Relaxed structures from a DFT study of N on O's site in amorphous InGaZnO4 of low density (4.75 g/cm³)

They can include metastable forms and reference structures, such as a clean host or a free molecule. Learned potentials proposed many of the starting structures, and made any amorphous part.

A periodic cell (Ga24In24NO95Zn24, charge +1), relaxed in r2SCAN:
168
Lattice="13.7735 0 0 0 13.7735 0 0 0 13.7735" pbc="T T T"
O 8.632 8.403 0.035
O 3.56 9.726 0.038
O 11.784 10.547 0.057
Ga 13.22 1.426 0.158
O 11.91 0.134 0.315
O 2.569 7.024 0.308
O 5.732 7.778 0.314
O 8.63 2.198 0.457
O 5.508 2.826 0.507
Ga 2.65 5.191 0.645
O 9.942 5.379 0.582
Ga 1.986 10.783 0.562
Zn 4.75 1.075 0.779
In 10.528 8.932 0.797
O 3.039 0.32 0.925
Ga 7.46 7.217 0.9
O 6.667 10.841 0.931
Zn 11.874 12.109 1.032
Zn 6.927 12.691 0.967
O 12.426 4.868 1.33
O 7.291 5.406 1.493
In 4.061 7.806 1.552
O 8.634 13.264 1.824
O 13.419 2.037 1.875
Zn 5.635 4.183 1.916
O 4.103 5.374 1.867
O 6.02 0.357 2.094
O 1.571 4.57 2.094
Ga 10.951 5.732 2.098
Ga 13.657 3.857 2.268
O 2.405 11.389 2.266
In 7.972 1.366 2.365
O 10.993 7.52 2.357
O 9.954 10.102 2.483
O 7.493 8.086 2.636
Zn 6.996 10.02 2.654
O 11.518 12.704 2.796
In 2.359 13.594 2.806
O 4.951 9.598 2.9
Zn 12.646 0.469 2.976
O 7.064 3.131 3.038
Zn 8.146 4.775 3.212
In 9.591 12.006 3.239
O 3.199 7.531 3.398
Ga 3.771 10.946 3.373
O 10.056 4.823 3.455
O 3.669 1.444 3.565
In 2.703 5.512 3.612
Zn 10.08 8.568 3.607
Ga 5.2 0.391 3.755
O 0.594 13.748 3.759
O 13.042 4.087 3.966
O 4.11 12.664 4.006
O 9.436 1.974 4.195
O 7.794 11.05 4.216
Ga 7.514 7.479 4.378
In 11.158 3.393 4.493
O 7.005 5.769 4.473
O 4.002 4.154 4.583
O 6.758 0.567 4.682
In 4.401 8.583 4.734
O 12.039 1.252 4.765
Zn 7.617 2.404 4.874
Ga 3.228 2.534 5.011
O 9.081 8.161 5.108
O 3.397 10.348 5.125
O 9.471 12.904 5.235
Ga 10.349 0.701 5.298
O 1.48 5.769 5.297
O 1.447 2.587 5.455
Zn 7.475 12.778 5.544
O 6.464 8.584 5.555
In 0.33 0.792 5.663
In 5.545 4.923 5.729
In 0.209 4.26 5.901
O 4.415 6.943 5.98
In 8.219 9.874 5.978
Zn 3.342 12.014 6.039
O 6.79 3.342 6.196
O 4.078 1.681 6.4
O 11.928 3.854 6.393
O 1.93 13.366 6.367
Zn 2.672 6.411 6.615
O 6.891 11.299 6.898
O 10.24 1.524 6.985
Zn 5.818 2.023 7.12
Ga 3.081 0.53 7.445
In 5.809 7.681 7.415
O 6.951 0.456 7.499
O 13.318 1.524 7.514
Ga 11.728 2.481 7.61
O 3.512 4.829 7.62
O 6.09 5.557 7.644
O 4.248 12.859 7.642
O 9.464 9.801 7.679
Zn 8.746 0.883 7.95
O 0.616 4.332 8.102
O 2.145 7.147 8.358
N 6.882 11.46 8.4
Ga 5.875 13.054 8.453
O 7.546 7.598 8.574
Zn 0.836 2.342 8.741
O 4.882 8.92 8.748
O 2.445 1.324 8.936
O 5.535 2.829 8.917
Ga 2.098 5.241 8.867
In 8.963 11.331 8.945
Ga 4.79 4.545 8.988
Ga 7.358 5.787 8.985
Zn 9.164 8.454 9.091
O 9.591 13.209 9.096
O 11.514 3.222 9.314
O 12.585 6.909 9.264
O 8.862 5.003 9.482
Zn 3.409 8.149 9.617
O 8.419 1.817 9.76
In 13.05 4.87 9.777
In 0.541 7.917 9.751
In 6.27 9.923 9.946
Ga 6.57 1.96 10.111
Zn 9.703 3.391 10.111
O 3.256 4.404 10.122
O 5.705 0.194 10.159
O 5.923 5.537 10.162
O 8.411 9.984 10.421
Zn 3.369 1.111 10.529
O 0.268 2.962 10.541
O 1.164 5.91 10.498
Ga 9.402 0.388 10.622
O 2.019 9.089 10.579
O 9.625 7.559 10.78
Zn 12.396 2.141 10.953
O 13.026 9.055 11.115
O 11.003 0.957 11.209
In 11.662 7.457 11.169
Zn 9.007 5.744 11.297
O 3.655 7.136 11.371
O 11.979 5.419 11.468
O 5.553 11.19 11.532
Ga 2.777 5.443 11.584
O 6.374 8.591 11.622
Ga 5.144 12.95 11.742
O 3.333 13.306 11.714
O 6.492 2.683 11.784
Zn 8.392 8.65 11.925
O 3.486 2.26 12.028
Zn 1.576 2.85 12.044
O 9.604 3.932 12.037
In 5.655 6.582 12.007
O 8.694 0.157 12.279
In 2.355 8.442 12.534
Ga 4.89 3.271 12.59
O 7.58 6.002 12.642
O 4.395 5.019 12.733
O 0.892 1.202 12.851
O 1.79 4.559 12.922
Ga 12.967 9.439 12.935
Zn 7.273 1.314 12.955
O 12.062 2.583 13.011
Ga 2.154 13.624 13.133
In 10.325 1.17 13.245
In 11.486 4.567 13.21
O 11.809 7.954 13.23
In 5.648 9.854 13.231
O 5.924 13.689 13.24
O 1.172 12.191 13.593
In 8.273 4.279 13.704
O 0.871 9.41 13.693

A periodic cell (Ga24In24NO95Zn24, charge +1), relaxed in HSE06:
168
Lattice="13.7735 0 0 0 13.7735 0 0 0 13.7735" pbc="T T T"
O 8.654 8.394 0.041
O 3.548 9.746 0.024
O 11.779 10.532 0.04
Ga 13.208 1.448 0.167
O 11.913 0.146 0.295
O 2.558 7.04 0.313
O 5.729 7.791 0.326
O 8.646 2.21 0.42
O 5.494 2.815 0.474
O 9.961 5.363 0.589
Ga 1.966 10.781 0.568
Ga 2.584 5.216 0.679
Zn 4.769 1.059 0.795
In 10.546 8.915 0.807
Ga 7.458 7.229 0.897
O 6.652 10.837 0.931
O 3.047 0.312 0.958
Zn 11.937 12.114 0.979
Zn 6.94 12.685 0.983
O 12.43 4.867 1.329
O 7.297 5.403 1.465
In 4.067 7.759 1.552
Zn 5.634 4.197 1.838
O 13.401 2.048 1.883
O 4.071 5.364 1.853
O 8.64 13.266 1.857
O 6.046 0.367 2.131
O 1.535 4.6 2.126
Ga 10.96 5.72 2.106
In 8 1.386 2.309
Ga 13.633 3.857 2.293
O 2.371 11.372 2.276
O 11.013 7.505 2.361
O 10.018 10.088 2.499
O 7.482 8.082 2.632
Zn 6.969 10.004 2.652
O 11.57 12.684 2.755
In 2.366 13.587 2.828
O 4.93 9.603 2.916
Zn 12.665 0.462 2.999
O 7.084 3.108 3.01
Zn 8.14 4.763 3.202
In 9.662 11.993 3.208
O 3.225 7.51 3.397
Ga 3.733 10.933 3.379
O 10.057 4.808 3.451
O 3.667 1.437 3.608
In 2.681 5.517 3.634
Zn 10.158 8.568 3.64
Ga 5.189 0.377 3.774
O 0.617 13.767 3.782
O 13.014 4.094 3.984
O 4.088 12.652 3.981
O 9.433 1.97 4.208
O 7.827 11.009 4.213
O 7.005 5.78 4.448
Ga 7.527 7.485 4.37
In 11.142 3.394 4.513
O 3.963 4.171 4.613
In 4.401 8.587 4.731
O 6.685 0.515 4.794
O 12.037 1.248 4.774
Zn 7.575 2.339 4.848
Ga 3.209 2.539 5.036
O 9.091 8.16 5.098
O 3.376 10.333 5.13
O 9.5 12.892 5.175
Ga 10.349 0.698 5.297
O 1.458 5.777 5.31
Zn 7.498 12.665 5.38
O 1.42 2.598 5.455
O 6.47 8.576 5.548
In 0.328 0.797 5.68
In 5.55 4.938 5.691
In 0.195 4.269 5.912
O 4.403 6.975 5.986
In 8.225 9.841 5.997
O 6.741 3.331 6.131
Zn 3.29 11.979 6.074
O 4.021 1.701 6.447
O 11.921 3.843 6.4
O 1.9 13.349 6.394
Zn 2.659 6.434 6.623
O 6.915 11.292 6.906
O 10.243 1.5 6.991
Zn 5.773 2.067 7.129
In 5.808 7.684 7.41
Ga 3.059 0.506 7.465
O 13.314 1.522 7.521
Ga 11.724 2.471 7.616
O 3.503 4.879 7.643
O 6.095 5.565 7.592
O 4.234 12.843 7.646
O 6.905 0.577 7.691
O 9.484 9.821 7.67
Zn 8.749 0.878 7.973
O 0.62 4.34 8.114
O 2.125 7.174 8.367
N 6.886 11.468 8.377
O 7.599 7.582 8.464
Ga 5.86 13.052 8.457
Zn 0.837 2.34 8.753
O 4.92 8.899 8.777
O 5.546 2.881 8.928
Ga 2.095 5.264 8.883
Ga 7.376 5.791 8.91
In 8.953 11.328 8.934
O 2.418 1.276 8.961
Ga 4.791 4.58 8.989
Zn 9.173 8.453 9.073
O 9.59 13.188 9.107
O 11.518 3.22 9.315
O 12.594 6.899 9.274
O 8.855 5.003 9.455
Zn 3.4 8.171 9.618
O 8.441 1.809 9.794
In 13.069 4.874 9.79
In 0.537 7.918 9.756
In 6.272 9.951 9.958
Ga 6.569 1.922 10.057
Zn 9.694 3.399 10.098
O 3.267 4.437 10.124
O 5.935 5.626 10.094
O 5.651 0.178 10.179
O 8.401 9.981 10.397
Zn 3.367 1.06 10.543
O 1.177 5.924 10.509
Ga 9.423 0.373 10.626
O 0.266 2.97 10.55
O 2.004 9.09 10.588
O 9.639 7.569 10.771
Zn 12.389 2.149 10.948
O 13.009 9.049 11.101
O 11.021 0.937 11.21
In 11.665 7.447 11.166
Zn 8.994 5.757 11.262
O 3.663 7.163 11.391
O 12.024 5.427 11.488
O 5.548 11.189 11.544
Ga 2.815 5.459 11.595
O 6.382 8.612 11.637
O 6.476 2.639 11.739
Ga 5.135 12.944 11.77
O 3.326 13.29 11.771
Zn 8.402 8.656 11.925
O 3.481 2.262 12.002
Zn 1.585 2.857 12.047
O 9.618 3.971 12.021
In 5.677 6.596 11.965
O 8.719 0.142 12.283
Ga 4.894 3.259 12.55
In 2.361 8.46 12.535
O 7.583 6.008 12.622
O 4.458 5.018 12.667
O 0.9 1.224 12.895
Zn 7.282 1.307 12.91
O 1.831 4.569 12.925
Ga 12.959 9.432 12.917
O 12.045 2.593 13.015
In 10.336 1.165 13.226
In 11.495 4.578 13.208
O 11.808 7.952 13.221
In 5.628 9.855 13.239
Ga 2.14 13.631 13.174
O 5.942 13.678 13.256
O 1.15 12.204 13.633
In 8.303 4.303 13.68
O 0.864 9.416 13.67

A periodic cell (Ga24In24NO95Zn24, net moment 1 μB), relaxed in r2SCAN:
168
Lattice="13.7735 0 0 0 13.7735 0 0 0 13.7735" pbc="T T T"
O 8.628 8.428 0.044
O 3.462 9.77 0.109
O 0.889 12.264 0.115
Ga 13.148 1.536 0.198
O 11.949 0.147 0.316
O 2.537 7.028 0.344
O 5.702 7.744 0.424
O 8.612 2.191 0.452
O 5.409 2.812 0.585
O 9.864 5.409 0.613
Ga 1.869 10.778 0.614
Ga 2.609 5.188 0.669
In 10.583 8.921 0.697
Ga 7.477 7.146 0.847
Zn 12.539 12.121 0.783
Zn 4.74 1.038 0.874
O 3.014 0.278 0.997
O 6.79 10.866 1.003
Zn 6.994 12.722 1.027
O 12.358 4.873 1.341
O 7.236 5.354 1.506
In 4.014 7.731 1.651
O 8.76 13.361 1.794
O 13.349 2.091 1.927
O 4.044 5.36 1.909
Zn 5.588 4.179 1.953
O 1.512 4.581 2.115
Ga 10.903 5.764 2.103
O 6.088 0.372 2.189
Ga 13.592 3.901 2.314
O 11.068 7.559 2.31
O 9.828 10.064 2.316
O 2.329 11.366 2.298
In 8.001 1.435 2.374
Zn 7.701 9.967 2.403
O 7.669 8.002 2.613
O 11.907 12.503 2.615
O 4.847 9.473 2.821
In 2.369 13.562 2.876
Zn 12.691 0.438 2.967
In 9.94 12.05 2.994
O 7.048 3.153 3.091
Zn 8.088 4.831 3.247
Ga 3.768 10.874 3.29
O 10.008 4.917 3.499
O 3.126 7.462 3.497
Zn 10.047 8.511 3.529
O 3.682 1.411 3.671
In 2.626 5.466 3.664
O 0.616 0.001 3.805
Ga 5.217 0.369 3.821
O 4.13 12.609 3.918
O 12.998 4.198 4.013
O 8.047 11.053 4.044
O 9.42 2.059 4.241
Ga 7.506 7.557 4.407
In 11.124 3.479 4.522
O 6.954 5.854 4.506
O 3.978 4.161 4.622
O 12.064 1.316 4.718
In 4.391 8.576 4.726
O 6.739 0.582 4.805
Zn 7.568 2.42 4.923
O 9.718 12.94 4.934
O 3.332 10.318 5.046
Zn 7.735 12.752 5.015
Ga 3.219 2.542 5.081
O 9.084 8.268 5.081
Ga 10.389 0.777 5.285
O 1.415 2.622 5.432
O 1.448 5.771 5.374
O 6.458 8.697 5.567
In 0.309 0.832 5.684
In 5.508 4.974 5.765
In 8.222 10.019 5.92
Zn 3.183 11.999 5.88
In 0.179 4.263 5.966
O 4.431 7.01 6.058
O 6.733 3.381 6.22
O 11.895 3.838 6.444
O 1.879 13.378 6.378
O 4.022 1.751 6.52
Zn 2.687 6.421 6.642
O 7.31 11.803 6.682
O 10.22 1.483 7.01
Zn 5.747 2.148 7.259
O 4.283 12.789 7.299
Ga 3.103 0.458 7.465
O 13.299 1.518 7.544
In 5.859 7.744 7.457
O 3.504 4.843 7.649
Ga 11.698 2.455 7.658
O 6.039 5.573 7.686
O 9.298 9.899 7.702
Ga 6.048 12.78 7.709
O 6.837 0.656 7.819
Zn 8.697 0.892 8.002
O 0.624 4.262 8.146
O 2.135 7.139 8.387
O 7.676 7.501 8.391
Zn 0.862 2.238 8.802
Ga 2.09 5.214 8.885
O 4.941 8.905 8.87
In 8.575 11.412 8.881
O 2.443 1.164 8.998
O 5.572 2.947 9.037
Ga 4.803 4.626 9.044
Ga 7.377 5.771 8.958
Zn 9.064 8.548 9.123
O 9.517 13.175 9.099
O 12.593 6.824 9.223
N 6.49 11.745 9.185
O 11.471 3.172 9.365
O 8.845 4.973 9.518
Zn 3.402 8.135 9.632
In 0.534 7.868 9.748
In 13.051 4.801 9.807
O 8.391 1.799 9.869
Ga 6.504 1.902 10.187
Zn 9.64 3.356 10.168
O 3.265 4.428 10.152
O 5.944 5.67 10.184
In 6.073 10.013 10.27
O 8.3 9.945 10.418
O 5.434 0.391 10.511
O 1.146 5.874 10.513
Ga 9.361 0.325 10.644
Zn 3.488 1.031 10.575
O 0.234 2.889 10.572
O 1.998 9.066 10.593
O 9.567 7.565 10.789
Zn 12.332 2.103 10.998
O 12.964 9.028 10.994
In 11.608 7.406 11.065
O 10.968 0.875 11.26
Zn 8.929 5.776 11.313
O 3.624 7.127 11.405
O 11.99 5.398 11.479
Ga 2.752 5.431 11.618
O 6.305 8.613 11.802
O 6.525 2.767 11.87
Zn 8.357 8.707 11.945
O 5.368 11.189 11.89
Ga 5.027 12.973 11.92
O 3.178 13.241 11.898
Zn 1.581 2.824 12.046
O 3.458 2.261 12.051
O 9.558 4.004 12.057
In 5.615 6.595 12.063
O 8.644 0.089 12.311
Ga 4.865 3.249 12.637
In 2.383 8.457 12.558
O 7.547 6.053 12.732
O 4.371 5.011 12.77
Ga 12.944 9.395 12.805
O 0.839 1.245 12.943
Zn 7.233 1.286 12.936
O 1.756 4.549 12.946
O 11.955 2.604 13.023
O 11.807 7.907 13.135
In 11.402 4.595 13.215
In 10.277 1.04 13.299
Ga 2.013 13.626 13.265
O 5.91 13.695 13.388
In 5.591 9.837 13.49
O 0.831 9.439 13.599
In 8.21 4.246 13.698
O 11.86 10.537 13.752

A periodic cell (Ga24In24NO95Zn24, net moment 1 μB), relaxed in HSE06:
168
Lattice="13.7735 0 0 0 13.7735 0 0 0 13.7735" pbc="T T T"
O 8.647 8.418 0.043
O 3.451 9.804 0.073
O 0.884 12.257 0.087
Ga 13.133 1.532 0.208
O 11.921 0.159 0.278
O 8.608 2.205 0.442
O 2.536 7.053 0.364
O 5.697 7.759 0.434
O 5.393 2.804 0.565
O 9.896 5.398 0.62
Ga 1.856 10.781 0.602
Ga 2.548 5.221 0.708
In 10.592 8.923 0.697
Zn 4.714 1.029 0.842
Ga 7.468 7.167 0.846
Zn 12.49 12.131 0.762
O 2.983 0.282 1.005
O 6.771 10.849 0.994
Zn 6.972 12.705 1.016
O 12.371 4.878 1.352
O 7.247 5.364 1.484
In 4.027 7.701 1.668
O 8.717 13.357 1.836
O 13.337 2.085 1.933
Zn 5.592 4.198 1.889
O 4.019 5.349 1.902
O 1.482 4.601 2.148
Ga 10.923 5.775 2.111
O 6.043 0.362 2.163
In 7.94 1.422 2.336
Ga 13.573 3.888 2.339
O 11.08 7.57 2.308
O 9.852 10.08 2.309
O 2.303 11.365 2.29
Zn 7.725 9.977 2.39
O 7.657 8.011 2.608
O 11.886 12.528 2.596
O 4.793 9.464 2.83
In 2.37 13.561 2.882
Zn 12.708 0.432 3.018
In 9.938 12.066 3.008
O 7.086 3.15 3.065
Zn 8.1 4.839 3.232
Ga 3.72 10.865 3.298
O 10.021 4.943 3.505
O 3.151 7.426 3.509
Zn 10.084 8.543 3.536
O 3.676 1.399 3.699
In 2.613 5.456 3.689
O 0.641 0.002 3.835
Ga 5.204 0.351 3.808
O 4.11 12.597 3.912
O 12.985 4.171 4.037
O 8.083 11.049 4.04
O 9.47 2.102 4.312
Ga 7.513 7.565 4.397
O 6.961 5.862 4.489
In 11.106 3.514 4.564
O 6.757 0.578 4.734
O 3.954 4.164 4.654
In 4.379 8.579 4.732
O 12.098 1.286 4.77
Zn 7.588 2.411 4.904
O 9.729 12.964 4.934
Zn 7.752 12.753 5.016
Ga 3.217 2.531 5.107
O 9.086 8.278 5.065
O 3.301 10.302 5.053
Ga 10.415 0.787 5.319
O 1.433 5.763 5.388
O 1.413 2.612 5.463
O 6.458 8.69 5.559
In 0.315 0.821 5.715
In 5.522 4.979 5.734
In 8.216 10.015 5.908
Zn 3.152 11.968 5.918
In 0.182 4.252 5.985
O 4.427 7.029 6.064
O 6.699 3.365 6.174
O 1.857 13.352 6.42
O 4.009 1.729 6.541
O 11.904 3.837 6.465
O 7.281 11.778 6.645
Zn 2.682 6.431 6.651
O 10.243 1.461 7.054
Zn 5.751 2.137 7.252
O 4.278 12.765 7.315
Ga 3.098 0.433 7.483
In 5.862 7.738 7.45
O 13.306 1.519 7.569
O 6.04 5.569 7.648
Ga 11.71 2.454 7.68
O 3.494 4.869 7.668
O 9.297 9.901 7.68
Ga 6.051 12.756 7.692
O 6.845 0.628 7.771
Zn 8.703 0.865 8.024
O 0.629 4.275 8.163
O 7.695 7.476 8.334
O 2.123 7.157 8.395
Zn 0.87 2.24 8.822
Ga 2.091 5.232 8.903
Ga 7.381 5.756 8.909
O 4.968 8.882 8.883
In 8.591 11.381 8.884
O 2.44 1.147 9.008
O 5.593 2.961 9.022
Ga 4.803 4.63 9.032
Zn 9.068 8.524 9.093
O 9.505 13.142 9.13
O 12.605 6.823 9.24
N 6.511 11.71 9.159
O 11.484 3.191 9.375
O 8.825 4.947 9.503
Zn 3.395 8.153 9.633
In 13.069 4.812 9.822
In 0.535 7.87 9.755
O 8.379 1.776 9.874
O 5.949 5.703 10.136
Ga 6.492 1.902 10.183
Zn 9.637 3.343 10.165
O 3.279 4.451 10.155
In 6.083 10.004 10.273
O 8.301 9.918 10.396
O 5.431 0.389 10.503
O 1.163 5.888 10.524
Zn 3.481 1.018 10.588
O 0.243 2.905 10.587
O 1.988 9.063 10.605
Ga 9.355 0.311 10.656
O 9.585 7.552 10.771
Zn 12.335 2.123 11
O 12.955 9.027 10.988
In 11.616 7.405 11.069
O 10.944 0.921 11.246
Zn 8.93 5.766 11.286
O 3.635 7.151 11.424
O 12.024 5.412 11.5
Ga 2.791 5.446 11.628
O 6.313 8.617 11.813
O 6.516 2.756 11.855
Zn 8.369 8.686 11.938
O 5.378 11.186 11.875
Ga 5.026 12.966 11.907
O 3.18 13.242 11.915
O 3.456 2.272 12.043
In 5.639 6.597 12.024
Zn 1.582 2.836 12.072
O 9.577 4.014 12.056
O 8.659 0.093 12.327
Ga 4.866 3.256 12.62
In 2.385 8.469 12.565
O 4.424 5.022 12.724
O 7.556 6.053 12.712
Ga 12.942 9.402 12.794
Zn 7.231 1.288 12.923
O 0.832 1.255 12.964
O 11.955 2.618 13.036
O 1.794 4.569 12.956
O 11.805 7.92 13.128
In 11.427 4.608 13.221
In 10.276 1.087 13.276
Ga 1.997 13.624 13.266
O 5.91 13.691 13.369
In 5.57 9.838 13.482
O 0.824 9.435 13.593
In 8.249 4.272 13.695
O 11.845 10.535 13.731

A periodic cell (Ga24In24NO95Zn24, charge -1), relaxed in r2SCAN:
168
Lattice="13.7735 0 0 0 13.7735 0 0 0 13.7735" pbc="T T T"
O 11.755 10.501 0.019
Ga 13.24 1.412 0.142
O 8.585 8.375 0.078
O 3.455 9.612 0.205
O 11.928 0.118 0.272
O 2.491 6.967 0.358
O 8.626 2.174 0.459
O 5.683 7.708 0.461
Zn 4.781 0.922 0.605
O 5.459 2.753 0.569
O 9.867 5.359 0.611
Ga 1.919 10.752 0.567
Ga 2.603 5.138 0.675
In 10.5 8.889 0.753
O 3.04 0.259 0.87
Ga 7.437 7.131 0.917
Zn 11.973 12.095 0.916
Zn 6.997 12.675 0.863
O 6.801 10.822 1.021
O 12.352 4.845 1.364
O 7.232 5.333 1.513
In 3.951 7.771 1.63
O 8.693 13.296 1.8
O 13.386 2.02 1.871
O 4.036 5.294 1.906
O 6.008 0.294 2.024
Zn 5.579 4.117 1.956
O 1.502 4.532 2.117
Ga 10.883 5.741 2.106
In 7.897 1.35 2.345
Ga 13.589 3.832 2.293
O 2.309 11.386 2.263
O 11.01 7.539 2.351
O 9.776 10.079 2.391
Zn 7.603 9.983 2.518
O 7.639 8.008 2.672
O 11.663 12.602 2.725
O 4.829 9.503 2.836
In 2.37 13.597 2.756
Zn 12.671 0.443 2.984
O 7.053 3.121 3.064
Zn 8.082 4.806 3.246
In 9.714 12.057 3.185
Ga 3.724 10.894 3.294
O 9.999 4.917 3.519
O 3.137 7.444 3.493
O 3.687 1.416 3.61
In 2.639 5.44 3.648
Zn 10.01 8.522 3.577
Ga 5.212 0.346 3.687
O 0.63 13.763 3.751
O 4.107 12.622 3.911
O 13.007 4.097 4.001
O 7.958 11.075 4.179
O 9.463 2.068 4.295
O 6.819 0.571 4.548
In 11.111 3.474 4.541
O 6.97 5.838 4.521
Ga 7.508 7.547 4.467
O 3.988 4.148 4.619
In 4.387 8.591 4.724
O 12.082 1.258 4.766
Zn 7.595 2.409 4.904
Ga 3.258 2.509 5.056
O 9.075 8.278 5.15
O 3.315 10.334 5.056
O 9.596 12.966 5.126
Ga 10.392 0.773 5.348
O 1.452 2.606 5.416
O 1.446 5.766 5.35
Zn 7.606 12.798 5.355
O 6.446 8.696 5.589
In 0.337 0.82 5.655
In 5.506 4.97 5.764
In 0.202 4.237 5.948
Zn 3.248 12.026 5.9
In 8.196 10.013 6.036
O 4.415 7.034 6.061
O 6.718 3.359 6.178
O 11.915 3.866 6.44
O 1.899 13.39 6.375
O 4.068 1.723 6.494
Zn 2.667 6.452 6.623
O 7.16 11.695 6.899
O 10.251 1.512 7.061
Zn 5.792 2.109 7.268
O 4.257 12.777 7.411
Ga 3.112 0.475 7.474
O 13.342 1.556 7.524
In 5.846 7.771 7.477
O 6.882 0.549 7.565
O 3.521 4.882 7.627
O 6.074 5.62 7.649
Ga 11.737 2.48 7.656
O 9.253 9.994 7.817
Zn 8.693 0.864 7.987
Ga 5.977 12.748 8.029
O 0.643 4.301 8.13
O 2.128 7.162 8.384
O 7.708 7.532 8.358
Zn 0.899 2.291 8.773
Ga 2.109 5.241 8.876
Ga 7.404 5.811 8.938
O 4.922 8.926 8.884
O 2.493 1.268 8.975
O 5.741 3.101 8.957
Ga 4.827 4.696 9.005
In 8.365 11.463 9.01
O 9.496 13.154 9.084
Zn 9.043 8.602 9.177
O 12.585 6.85 9.257
O 11.539 3.229 9.352
O 8.831 4.964 9.538
Zn 3.396 8.143 9.66
N 6.374 12.043 9.706
O 8.454 1.852 9.82
In 13.078 4.829 9.818
In 0.524 7.882 9.775
O 3.302 4.449 10.126
O 5.946 5.752 10.145
Ga 6.625 2.154 10.216
Zn 9.728 3.378 10.151
In 6.005 10.056 10.316
O 5.513 0.725 10.44
Zn 3.583 1.152 10.539
O 1.165 5.88 10.511
O 8.252 9.931 10.483
Ga 9.404 0.346 10.599
O 0.292 2.922 10.558
O 1.985 9.063 10.625
O 9.559 7.554 10.817
Zn 12.418 2.108 10.971
In 11.596 7.41 11.119
O 12.963 9.016 11.075
O 11.007 0.944 11.19
Zn 8.925 5.752 11.328
O 3.608 7.119 11.419
O 12.034 5.409 11.515
Ga 5.323 12.878 11.472
Ga 2.767 5.408 11.619
O 3.415 13.298 11.668
O 6.292 8.58 11.813
O 6.65 2.931 11.934
Zn 8.309 8.661 11.974
O 5.176 11.082 11.979
O 3.502 2.312 12.081
Zn 1.607 2.79 12.061
O 9.614 3.96 12.06
In 5.619 6.594 12.064
O 8.73 0.137 12.279
In 2.328 8.403 12.584
Ga 4.917 3.281 12.659
O 7.544 6.01 12.718
O 0.907 1.145 12.849
O 4.382 5.024 12.777
Zn 7.274 1.29 12.883
O 1.76 4.524 12.937
Ga 12.925 9.383 12.89
O 12.062 2.579 13.019
Ga 2.21 13.542 13.03
O 6.022 13.616 13.147
In 10.325 1.16 13.237
In 11.428 4.561 13.226
O 11.769 7.904 13.197
In 5.581 9.794 13.523
O 1.158 12.149 13.526
In 8.191 4.215 13.677
O 0.8 9.372 13.688
